Relaxed structures: amorphous SiO2/HfO2 with an oxide layer of 75% Ge and 25% Ag

Each slab has the added oxide between SiO2 below and HfO2 above. Learned potentials melted, quenched and relaxed it. DFT then relaxed only its middle, for up to 12 steps.

A slab (Ag2Ge6Hf24O109Si24), relaxed in r2SCAN:
165
Lattice="10.5 0 0 0 10.5 0 0 0 29" pbc="T T F"
O 3.967 4.629 5.134
O 3.258 1.998 5.369
O 1.226 3.705 5.425
O 4.621 7.228 5.467
Si 2.859 3.557 5.729
O 6.643 5.344 5.797
Si 5.016 5.669 5.881
O 6.356 9.007 6.131
O 9.648 1.973 6.197
O 9.304 4.615 6.177
O 8.404 7.239 6.235
O 3.869 9.921 6.186
Si 10.417 3.417 6.407
Si 4.815 8.59 6.401
O 8.76 9.915 6.358
Si 3.644 0.997 6.616
Si 8.084 5.656 6.562
Si 7.81 8.662 6.763
Si 8.967 0.831 7.146
O 5.014 1.647 7.204
O 2.965 3.715 7.34
O 4.716 5.544 7.459
O 7.546 1.38 7.704
O 2.458 1.23 7.758
O 0.539 3.223 7.926
O 4.599 8.04 7.93
O 2.336 6.853 8.114
O 8.011 5.58 8.19
Si 2.073 2.758 8.292
O 9.85 0.458 8.44
Si 6.07 1.26 8.351
Si 3.93 6.607 8.356
O 7.625 8.585 8.396
O 5.637 10.237 8.72
O 10.43 6.488 8.914
O 0.984 8.976 9.006
Si 1.238 7.382 9.205
Si 6.27 8.874 9.257
Si 9.032 5.796 9.442
Si 0.157 10.231 9.616
O 5.924 2.056 9.71
O 2.621 3.077 9.773
O 4.143 6.238 9.894
O 9.136 4.279 10.012
O 1.01 0.925 10.324
O 5.986 8.331 10.631
O 8.432 6.673 10.671
O 1.811 7.095 10.691
O 9.685 9.64 10.771
Si 3.174 6.362 11.208
Si 5.985 2.111 11.33
Si 3.109 3.316 11.317
Si 8.805 3.619 11.458
O 7.456 2.734 11.58
O 4.664 2.995 11.658
O 2.834 4.857 11.697
Si 0.777 1.658 11.78
O 10.122 2.783 11.783
O 6.194 6.176 12.098
Si 7.798 6.234 12.112
O 5.904 0.736 12.18
O 2.17 2.341 12.214
O 3.829 7.223 12.383
Si 9.691 9.837 12.387
O 8.525 4.825 12.503
O 0.208 0.533 12.767
O 8.148 10.034 12.798
Si 5.323 7.216 13.047
O 10.302 8.588 13.206
Si 6.578 10.171 13.226
O 5.79 8.769 13.26
O 8.022 7.176 13.39
Ge 9.251 7.846 14.376
O 5.267 6.432 14.461
O 6.667 0.289 14.753
O 3.028 0.422 14.792
O 10.127 6.557 15.116
Ag 7.003 4.473 15.156
O 9.421 0.912 15.378
Ag 3.802 2.332 15.366
O 2.304 6.106 15.579
O 8.539 8.796 15.637
Ge 3.032 9.681 15.908
Ge 8.01 10.467 15.859
O 4.884 4.113 16.126
Hf 4.22 6.034 16.102
Ge 0.969 7 16.122
O 4.345 8.512 16.078
Ge 10.014 2.349 16.213
O 8.7 3.494 16.237
O 1.451 8.756 16.161
O 1.142 2.921 16.288
O 7.538 10.436 17.55
O 5.224 6.594 17.7
O 3.053 10.106 17.724
O 0.33 7.083 17.765
O 3.197 4.887 17.902
O 9.886 1.907 17.963
O 6.659 2.392 18.042
O 6.864 4.852 17.954
O 3.362 2.355 18.052
Hf 4.859 8.603 18.111
Hf 1.623 3.615 18.241
Hf 5.068 3.696 18.198
O 10.293 4.529 18.192
O 3.035 7.609 18.203
O 6.925 8.118 18.289
O 10.008 9.618 18.323
Hf 8.435 3.663 18.359
Hf 1.419 8.838 18.442
Ge 8.354 9.059 18.742
O 5.08 10.337 19.275
Hf 6.689 6.29 19.41
Hf 3.298 0.999 19.475
Hf 6.684 1.09 19.528
Hf 10.177 0.861 19.625
Hf 10.316 6.082 19.575
Hf 3.327 6.157 19.585
O 1.52 10.385 19.744
O 5.037 5.007 19.793
O 1.597 5.069 19.832
O 8.455 5.176 19.797
O 1.418 2.346 19.868
O 8.72 7.665 19.882
O 4.979 2.308 20.014
O 8.477 2.366 20.009
O 4.937 7.63 20.016
O 8.289 10.332 19.992
O 1.335 7.641 20.063
O 3.226 1.233 21.66
O 6.722 1.235 21.659
O 10.221 1.232 21.655
O 3.225 6.483 21.659
O 6.719 6.483 21.66
O 10.224 6.482 21.656
O 3.226 3.76 21.851
O 6.72 3.761 21.853
O 10.225 3.758 21.851
O 3.226 9.009 21.852
O 6.721 9.011 21.85
O 10.223 9.01 21.851
Hf 1.476 2.644 22.139
Hf 4.973 2.643 22.143
Hf 8.472 2.644 22.14
Hf 1.474 7.895 22.137
Hf 4.974 7.893 22.141
Hf 8.473 7.895 22.14
Hf 3.225 5.229 23.242
Hf 6.722 5.229 23.244
Hf 10.225 5.23 23.239
Hf 3.226 10.479 23.243
Hf 6.724 10.48 23.242
Hf 10.225 10.482 23.24
O 1.47 1.275 23.613
O 4.977 1.274 23.619
O 8.476 1.274 23.615
O 1.471 6.524 23.609
O 4.973 6.522 23.616
O 8.475 6.521 23.61
O 1.477 4.082 23.666
O 4.972 4.079 23.674
O 8.473 4.08 23.666
O 1.476 9.334 23.664
O 4.974 9.331 23.669
O 8.473 9.332 23.666

A slab (Ag2Ge6Hf24O109Si24), relaxed in r2SCAN:
165
Lattice="10.5 0 0 0 10.5 0 0 0 29" pbc="T T F"
O 4.016 4.548 5.334
O 9.2 5.596 5.406
O 5.059 8.904 5.415
O 6.581 5.103 5.54
O 1.372 5.433 5.453
O 3.246 7.139 5.513
O 7.426 7.683 5.579
O 5.934 2.507 5.697
O 7.062 10.428 5.652
O 8.515 2.015 5.801
O 2.529 9.743 5.792
Si 2.9 5.617 5.921
O 0.161 3.307 5.974
Si 5.436 4.038 6.005
Si 7.759 6.128 5.988
O 0.315 0.647 6.104
Si 0.003 4.905 6.127
Si 3.629 8.592 6.085
Si 6.535 8.962 6.081
Si 7.073 1.446 6.231
Si 9.963 1.967 6.503
Si 1.467 10.311 6.877
O 2.956 5.472 7.546
O 5.168 4.098 7.62
O 7.894 6.068 7.599
O 0.84 8.974 7.595
O 10.377 5.223 7.726
O 3.792 8.636 7.721
O 6.391 8.9 7.72
O 7.075 1.338 7.85
O 2.117 0.875 7.95
O 9.82 1.981 8.123
O 5.305 6.587 8.08
Si 4.356 5.309 8.345
O 4.625 1.343 8.429
Si 5.158 8.145 8.462
Si 9.157 5.873 8.579
Si 8.518 1.172 8.694
Si 10.232 8.897 8.841
O 9.075 10.104 8.842
O 9.59 7.409 9.005
Si 3.24 1.048 9.056
O 8.707 4.845 9.75
O 3.144 10.125 9.901
O 8.246 2.097 9.981
O 4.31 5.16 9.982
O 5.172 8.347 10.095
O 2.534 2.032 10.184
O 0.62 9.103 10.196
Ag 5.705 1.28 10.271
Si 8.017 3.608 10.543
O 6.38 3.744 10.672
Si 2.004 9.521 10.843
Si 5.294 4.815 11.254
O 2.923 8.448 11.627
Si 4.54 8.679 11.564
Si 2.095 1.755 11.697
O 6.435 5.983 11.686
O 0.712 2.548 11.932
O 1.706 0.14 12.043
O 8.647 3.569 12.022
O 7.146 1.373 12.078
O 5.248 10.111 12.136
O 4.341 4.438 12.523
O 3.329 2.08 12.667
O 4.857 7.7 12.826
O 10.381 5.178 12.969
Ge 6.751 0.023 13.104
Ge 6.399 7.031 13.073
O 0.738 7.81 13.055
Ge 7.919 2.529 13.31
Ge 0.305 3.522 13.306
O 7.328 8.773 13.279
Si 3.513 3.422 13.578
Si 0.108 6.547 13.789
O 9.71 10.17 13.79
O 1.937 3.815 13.966
O 6.84 3.752 13.979
Hf 1.46 9.482 14.075
O 9.523 2.518 14.184
O 9.07 7.041 14.164
O 7.332 0.923 14.417
Ge 8.891 8.738 14.424
O 6.602 6.338 14.601
O 2.829 8.248 14.836
O 4.29 3.167 14.93
O 2.302 0.571 14.976
Si 7.028 4.852 15.162
O 0.857 6.192 15.197
O 0.292 9.081 15.647
Ge 2.432 6.841 15.731
Hf 9.193 0.738 15.824
O 3.413 5.483 15.891
O 8.087 9.319 15.867
O 8.397 4.638 15.961
O 0.376 1.662 16.273
Si 1.927 1.179 16.426
O 6.029 4.636 16.425
Ag 0.263 4.207 16.468
Hf 4.15 3.852 16.842
O 2.734 2.422 17.067
O 8.299 1.913 17.168
O 1.99 7.329 17.402
O 6.144 7.554 17.489
O 1.909 10.44 17.545
Hf 0.358 8.684 17.641
Hf 7.494 3.78 17.73
O 5.901 10.277 17.683
O 9.516 10.269 17.732
O 9.349 7.451 17.925
Hf 7.428 9.041 17.927
O 5.574 2.769 17.97
O 9.459 4.222 18.357
O 3.996 5.332 18.592
O 7.227 5.296 19.029
Hf 5.856 1.104 19.078
Hf 9.113 1.335 19.095
Hf 5.744 6.66 19.097
Hf 2.523 6.552 19.227
Hf 9.239 5.938 19.314
O 7.661 0.059 19.45
Hf 2.111 0.327 19.52
O 1.042 8.827 19.513
O 3.938 1.036 19.64
O 0.578 1.585 19.627
O 7.582 2.61 19.593
O 0.68 6.034 19.643
O 4.045 7.823 19.673
O 7.434 7.857 19.668
O 2.33 4.413 21.236
O 5.832 4.415 21.236
O 9.33 4.413 21.235
O 2.329 9.666 21.248
O 5.832 9.665 21.246
O 9.328 9.665 21.251
O 2.33 1.885 21.435
O 5.827 1.886 21.436
O 9.328 1.886 21.437
O 2.33 7.139 21.44
O 5.829 7.138 21.439
O 9.33 7.138 21.441
Hf 0.58 3 21.717
Hf 4.079 2.999 21.719
Hf 7.578 3 21.718
Hf 0.58 8.253 21.733
Hf 4.08 8.251 21.73
Hf 7.579 8.252 21.731
Hf 2.329 0.416 22.83
Hf 5.829 0.414 22.829
Hf 9.328 0.418 22.831
Hf 2.329 5.661 22.822
Hf 5.829 5.661 22.822
Hf 9.329 5.66 22.822
O 0.579 1.561 23.247
O 7.577 1.561 23.248
O 0.579 4.365 23.192
O 4.08 4.365 23.193
O 7.582 4.366 23.192
O 0.58 9.62 23.207
O 4.083 9.617 23.204
O 7.577 9.619 23.207
O 4.077 1.559 23.25
O 0.579 6.806 23.251
O 4.078 6.805 23.252
O 7.577 6.806 23.251

A slab (Ag2Ge6Hf24O109Si24), relaxed in r2SCAN:
165
Lattice="10.5 0 0 0 10.5 0 0 0 29" pbc="T T F"
O 6.726 3.791 5.121
O 4.233 2.712 5.191
O 1.91 1.123 5.58
O 9.252 4.657 5.617
Si 5.255 3.833 5.806
O 4.84 5.424 5.785
O 0.233 6.815 5.934
O 0.331 9.541 5.956
Si 3.357 1.663 6.107
Si 7.985 3.82 6.149
O 4.16 0.255 6.335
O 8.543 8.26 6.41
O 8.288 2.269 6.467
Si 10.364 5.351 6.572
Si 10.164 8.204 6.569
Si 1.011 0.326 6.682
O 1.026 4.237 6.715
O 6.202 9.382 6.809
O 4.175 7.852 6.941
Si 4.406 6.244 7.15
Si 4.647 9.438 7.188
O 10.489 1.35 7.387
O 2.946 2.609 7.388
O 5.408 3.419 7.403
O 7.623 4.59 7.539
O 3.037 5.492 7.541
Si 7.622 9.087 7.462
Si 8.918 1.454 7.705
Si 2.288 4.052 7.716
O 8.337 10.475 7.799
O 1.908 10.267 7.906
O 9.9 5.67 8.104
O 10.433 8.205 8.183
Si 6.268 4.406 8.392
O 5.475 5.844 8.359
O 4.267 9.809 8.729
O 7.386 8.302 8.848
O 8.599 2.178 9.103
Si 10.288 6.881 9.11
O 1.732 3.938 9.248
Si 2.83 10.344 9.216
O 6.575 3.762 9.824
O 3.349 1.257 9.858
O 1.096 6.399 9.93
Si 7.444 2.423 10.225
O 9.19 7.162 10.255
O 2.297 9.271 10.295
O 6.362 1.21 10.364
Si 7.841 8.046 10.39
Si 1.296 4.881 10.49
Ge 4.707 0.993 10.96
O 6.666 7.161 11.04
O 10.399 4.398 11.219
O 8.149 9.313 11.397
O 2.565 4.925 11.502
O 8.287 2.73 11.575
O 3.645 7.354 11.647
Si 3.165 8.883 11.624
O 4.479 9.873 11.662
O 1.769 1.094 12.043
Si 9.071 4.057 12.116
O 5.144 5.27 12.059
O 7.921 5.202 12.164
Si 6.549 6.073 12.224
O 4.53 2.09 12.289
Si 3.643 5.869 12.266
O 2.141 9.073 12.864
Si 8.734 9.468 12.933
O 10.192 10.169 12.914
Si 1.266 10.432 13.047
Hf 2.841 2.117 13.431
O 8.941 7.958 13.528
O 9.514 3.773 13.658
O 6.409 6.808 13.669
O 1.793 3.692 13.843
O 3.245 5.874 13.849
Ag 6.037 1.275 13.906
O 7.828 10.306 14.002
O 1.802 0.623 14.452
Ge 7.782 7.247 14.647
Si 2.161 5.017 14.697
O 4.172 2.513 14.908
O 0.757 5.84 14.854
Ge 9.806 4.854 15.019
Ag 0.132 1.844 15.281
O 8.396 5.775 15.322
O 7.476 8.292 15.959
Hf 7.615 10.257 16.136
O 5.844 0.588 16.218
O 2.69 4.516 16.165
Ge 3.962 3.291 16.421
O 10.078 3.867 16.421
O 9.266 0.828 16.71
O 5.344 4.208 16.974
O 3.643 2.118 17.702
O 6.944 9.848 18.09
Hf 5.355 0.688 18.21
O 6.575 2.272 18.231
O 1.336 6.037 18.218
O 9.352 6.101 18.162
O 9.405 9.276 18.231
O 1.416 9.417 18.214
Hf 0.042 0.524 18.261
O 0.946 2.437 18.262
Hf 0.092 4.387 18.296
O 4.129 6.265 18.354
O 6.467 6.254 18.409
O 4.439 9.175 18.363
Ge 5.287 4.798 18.615
Hf 0.035 7.701 18.659
Ge 5.119 7.662 18.999
O 8.989 4.045 19.527
O 3.807 4.147 19.539
O 9.072 0.902 19.619
Hf 2.545 2.393 19.582
O 3.804 0.764 19.739
Hf 7.71 2.419 19.745
Hf 8.002 5.968 19.676
Hf 2.763 9.507 19.745
Hf 7.977 9.543 19.733
Hf 2.623 5.956 19.759
O 1.301 0.681 20.146
O 1.312 4.249 20.133
O 6.439 4.318 20.054
O 9.048 7.689 20.099
O 6.526 0.668 20.233
O 1.286 7.704 20.221
O 6.481 7.949 20.155
O 3.787 7.703 20.272
O 2.405 2.494 21.839
O 7.655 2.496 21.839
O 2.403 5.984 21.841
O 7.654 5.987 21.841
O 2.401 9.485 21.837
O 7.651 9.49 21.835
O 5.128 2.487 22.039
O 10.376 2.488 22.033
O 5.125 5.984 22.04
O 10.375 5.987 22.037
O 5.123 9.482 22.033
O 10.374 9.488 22.027
Hf 0.989 0.738 22.319
Hf 6.237 0.734 22.321
Hf 0.992 4.237 22.323
Hf 6.242 4.236 22.327
Hf 0.988 7.737 22.32
Hf 6.237 7.734 22.323
Hf 3.653 2.484 23.426
Hf 8.903 2.486 23.423
Hf 3.651 5.982 23.428
Hf 8.903 5.987 23.426
Hf 3.65 9.48 23.424
Hf 8.902 9.486 23.419
O 2.355 0.738 23.793
O 4.795 0.729 23.846
O 7.606 0.74 23.792
O 10.047 0.734 23.844
O 2.358 4.237 23.801
O 7.609 4.24 23.802
O 10.051 4.235 23.846
O 2.354 7.734 23.796
O 7.607 7.741 23.794
O 10.047 7.74 23.845
O 4.801 4.232 23.853
O 4.796 7.734 23.851

A slab (Ag2Ge6Hf24O109Si24), relaxed in r2SCAN:
165
Lattice="10.5 0 0 0 10.5 0 0 0 30" pbc="T T F"
O 2.177 1.953 5.439
O 4.917 3.121 5.701
O 10.025 1.533 5.857
O 7.594 2.522 5.954
O 1.139 9.95 5.959
O 7.888 10.375 6.086
Si 1.027 1.058 6.218
Si 3.613 2.255 6.212
O 4.228 0.771 6.386
Si 8.544 1.323 6.502
Si 6.32 3.353 6.538
O 6.665 4.953 6.546
O 7.317 7.693 6.483
O 0.892 7.412 6.698
O 9.104 5.886 6.819
O 3.289 8.769 6.837
O 0.946 4.78 7.04
Si 1.653 8.799 7.006
Si 7.544 6.204 7.126
Si 7.343 9.203 7.086
Si 0.102 6.146 7.348
Si 4.272 9.977 7.356
O 3.107 3.1 7.512
O 5.803 9.532 7.478
O 1.308 1.248 7.823
O 6.145 2.661 8.017
Si 2.081 4.221 8.048
O 8.712 1.345 8.147
O 3.034 5.487 8.403
O 8.376 9.32 8.366
O 1.35 9.315 8.548
O 3.615 0.023 8.741
O 7.179 6.339 8.705
Si 2.012 0.276 8.934
O 10.498 6.438 8.927
Si 8.544 0.18 9.27
O 1.35 3.762 9.422
O 5.06 4.35 9.486
Si 5.793 2.945 9.558
Si 3.932 5.434 9.752
O 4.772 6.8 9.936
Si 6.396 6.751 10.065
O 9.811 10.352 10.222
O 7.427 0.6 10.337
O 4.859 1.823 10.28
O 1.725 0.408 10.523
O 7.103 3.175 10.479
Si 0.069 6.995 10.48
O 6.788 8.177 10.723
O 0.961 8.315 10.829
Si 1.5 4.381 10.924
O 3.04 4.926 11.005
Si 0.584 9.879 11.116
O 6.865 5.665 11.165
O 9.154 7.382 11.155
O 0.712 5.752 11.268
O 9.156 4.221 11.631
Si 7.558 4.285 11.567
Si 7.83 0.692 11.929
O 0.967 3.194 11.898
Si 7.926 8.139 11.902
Ge 4.875 1.713 12.019
O 9.074 1.696 12.288
O 8.222 9.677 12.357
Si 9.945 3.088 12.505
O 4.636 3.374 12.521
O 6.425 1.078 12.661
O 0.407 10.007 12.721
O 3.821 0.676 12.905
O 7.127 3.902 13.073
O 7.483 7.396 13.242
Si 5.616 3.977 13.667
O 4.462 8.35 13.88
O 10.08 3.426 14.065
O 5.355 5.498 14.065
Ag 2.377 7.801 14.334
Ge 10.489 9.963 14.425
Hf 4.517 10.221 14.484
Hf 6.014 7.292 14.603
O 5.519 2.848 14.845
O 0.98 0.772 14.999
O 0.323 8.303 15.007
O 8.912 10.3 15.118
O 6.32 9.69 15.195
O 8.002 7.955 15.891
O 3.166 10.1 15.863
O 8.215 2.446 16.002
Hf 9.814 3.577 15.985
Si 7.738 9.582 16.001
O 8.731 5.398 16.125
O 0.718 5.47 16.181
Ge 6.537 2.691 16.261
O 3.542 5 16.267
Hf 9.772 7.035 16.282
O 5.249 6.919 16.39
Ge 1.857 0.85 16.538
O 6.567 4.385 16.862
O 0.646 2.446 17.038
O 3.129 1.899 17.052
Ge 5.051 5.33 17.234
Ge 2.164 5.502 17.164
O 5.707 1.618 17.275
Ag 4.123 8.92 17.53
O 7.595 10.024 17.534
O 1.128 10.283 17.727
O 2.342 7.099 17.921
Hf 8.011 5.297 18.23
O 9.393 3.926 18.265
O 9.303 6.931 18.254
O 4.59 4.06 18.457
O 6.128 6.143 18.509
Hf 4.271 2.189 18.642
O 1.86 4.69 18.712
Hf 0.595 3.05 18.989
O 5.413 8.959 19.347
Hf 7.129 10.107 19.5
O 2.216 1.768 19.6
O 9.239 9.498 19.568
Hf 0.501 10.331 19.585
O 9.806 1.578 19.674
O 5.862 1.298 19.777
Hf 2.089 6.655 19.922
Hf 5.838 7.183 20.142
O 0.923 8.338 20.142
O 7.854 5.717 20.268
Hf 9.39 7.527 20.272
O 0.388 5.774 20.422
O 4.027 6.139 20.394
O 7.493 8.282 20.565
O 4.136 3.182 21.106
O 0.605 3.183 21.177
O 7.609 3.098 21.28
O 7.667 0.529 21.451
O 0.724 0.553 21.523
O 4.038 0.718 21.59
Hf 2.441 2.081 21.713
Hf 5.831 2.067 21.688
Hf 9.309 2.099 21.683
O 2.339 6.544 22.11
O 5.841 6.543 22.104
O 9.353 6.54 22.109
Hf 0.611 5.006 22.308
Hf 4.111 5.01 22.307
Hf 7.615 5.007 22.306
O 2.36 4.021 22.805
O 5.861 4.024 22.804
O 9.359 4.017 22.814
O 2.344 9.114 22.786
O 5.849 9.116 22.775
O 9.344 9.11 22.789
Hf 0.589 10.213 23.334
Hf 4.091 10.215 23.324
Hf 7.592 10.215 23.335
O 9.35 1.047 23.507
O 2.349 1.051 23.489
O 5.848 1.051 23.491
Hf 2.346 7.446 23.915
Hf 9.35 7.443 23.917
Hf 5.847 7.451 23.91
O 4.1 6.196 24.047
O 7.6 6.198 24.045
O 0.601 6.192 24.054
O 0.596 8.633 24.635
O 4.102 8.637 24.627
O 7.59 8.636 24.635

A slab (Ag2Ge6Hf24O109Si24), relaxed in r2SCAN:
165
Lattice="10.5 0 0 0 10.5 0 0 0 29" pbc="T T F"
O 7.251 0.693 5.275
O 0.292 7.362 5.306
O 4.544 0.043 5.358
O 1.915 9.595 5.43
O 9.718 9.804 5.39
O 3.735 7.748 5.5
O 5.562 2.706 5.748
O 0.119 4.393 5.723
Si 5.759 1.071 5.912
Si 0.486 8.895 5.875
Si 3.477 9.357 5.88
Si 8.717 0.44 6.006
O 9.642 1.796 6.005
O 4.323 5.068 6.005
Si 0.344 5.976 6.202
Si 3.5 6.407 6.462
Si 5.507 4.121 6.62
Si 10.071 3.192 6.717
O 1.92 6.02 6.679
O 6.832 5.11 6.752
O 9.479 6.137 7.131
O 5.866 0.78 7.508
O 8.721 3.647 7.482
O 0.529 8.757 7.509
O 3.595 9.379 7.509
O 8.28 10.356 7.478
Si 8.234 5.179 7.619
O 0.654 3.058 7.933
O 4.152 6.838 7.889
O 6.113 8.684 7.894
O 5.189 3.599 8.128
Si 6.819 10.139 8.161
Si 4.563 8.34 8.313
O 0.574 0.648 8.505
Si 0.458 9.596 8.881
Si 0.26 2.171 9.218
O 8.187 5.363 9.214
Si 5.372 2.918 9.659
O 9.67 9.2 9.738
O 7.127 10.098 9.723
O 1.753 9.262 9.808
O 9.293 2.786 9.913
O 4.444 8.432 9.896
O 5.689 1.403 10.108
O 3.86 3.059 10.301
O 6.686 3.668 10.333
Si 8.242 4.11 10.26
O 1.254 2.507 10.424
Si 6.576 0.312 11.089
Si 2.7 2.3 11.141
Si 9.488 9.13 11.348
Si 1.97 9.737 11.344
O 2.716 0.692 11.373
Si 4.562 8.566 11.487
O 8.77 4.82 11.635
O 9.274 7.554 11.672
O 5.513 9.813 11.831
O 8.302 10.112 11.826
O 0.448 9.699 11.988
O 5.242 7.256 12.124
O 3.046 8.755 12.057
Ag 9.264 1.664 12.211
O 6.734 1.416 12.366
Si 8.967 6.205 12.511
O 2.626 3.001 12.58
O 5.423 5.002 13.332
O 7.552 6.532 13.305
Si 5.911 6.544 13.388
O 10.148 6.003 13.579
Si 2.637 3.675 14.027
Ge 6.526 1.095 14.069
O 2.448 5.27 14.079
O 7.979 0.292 14.647
O 6.664 2.744 14.599
O 5.173 0.271 14.831
Ge 5.496 3.993 14.752
O 5.476 7.324 14.772
O 1.292 3.218 14.866
O 3.947 3.198 14.868
Hf 0.771 5.426 15.153
O 2.303 9.538 15.249
Ag 8.601 7.141 15.413
O 9.364 4.72 15.704
O 9.799 9.11 15.854
O 6.003 5.029 16.049
O 1.031 7.137 16.022
Ge 8.933 0.141 16.082
O 10.244 1.228 16.191
Ge 1.021 8.842 16.186
Hf 3.926 10.153 16.178
Ge 5.511 6.728 16.464
O 2.831 1.279 16.821
Hf 1.098 2.514 16.809
O 7.709 2.78 16.906
Si 8.758 4.002 16.97
O 7.055 7.285 17.143
O 4.255 8.097 17.088
O 1.693 4.528 17.168
O 7.951 10.431 17.541
O 1.439 9.43 17.815
O 5.068 0.242 17.936
O 9.983 3.393 17.869
O 4.721 5.904 17.983
O 5.12 2.882 18.101
O 8.26 5.005 18.185
Hf 6.808 1.728 18.3
Ge 3.448 7.027 18.605
Hf 3.481 1.809 18.717
O 1.681 6.809 18.712
O 1.567 2.489 18.808
Hf 7.941 6.937 18.883
Hf 1.731 4.59 19.245
O 9.628 8.146 19.195
O 8.774 1.628 19.262
Hf 5.223 4.428 19.525
O 6.942 8.558 19.523
Hf 8.626 10.051 19.538
O 3.445 8.458 19.65
Hf 1.148 8.755 19.615
Hf 5.175 9.562 19.631
O 6.916 3.249 19.744
Hf 8.906 3.573 19.722
O 3.486 3.449 19.865
O 3.491 5.789 20.042
O 3.618 0.446 20.117
O 6.726 0.456 20.065
O 10.413 5.045 20.053
O 6.78 5.854 20.1
O 0.025 10.402 20.092
O 1.665 4.363 21.719
O 5.165 4.361 21.717
O 8.662 4.363 21.72
O 1.667 9.613 21.716
O 5.163 9.61 21.718
O 8.662 9.613 21.715
O 1.665 1.639 21.912
O 5.164 1.637 21.912
O 8.664 1.639 21.911
O 1.663 6.888 21.91
O 5.164 6.885 21.912
O 8.663 6.887 21.911
Hf 3.413 0.522 22.203
Hf 6.913 0.522 22.202
Hf 10.414 0.525 22.199
Hf 3.413 5.772 22.2
Hf 6.913 5.772 22.203
Hf 10.413 5.773 22.203
Hf 1.665 3.108 23.303
Hf 5.165 3.107 23.301
Hf 8.664 3.108 23.302
Hf 1.665 8.358 23.299
Hf 5.164 8.356 23.301
Hf 8.664 8.358 23.299
O 3.414 1.958 23.73
O 6.915 1.958 23.728
O 10.414 1.96 23.727
O 3.415 4.399 23.674
O 6.911 4.399 23.675
O 10.414 4.401 23.676
O 3.413 7.207 23.725
O 6.914 7.208 23.728
O 10.414 7.211 23.727
O 3.413 9.649 23.675
O 6.914 9.649 23.674
O 10.413 9.651 23.668
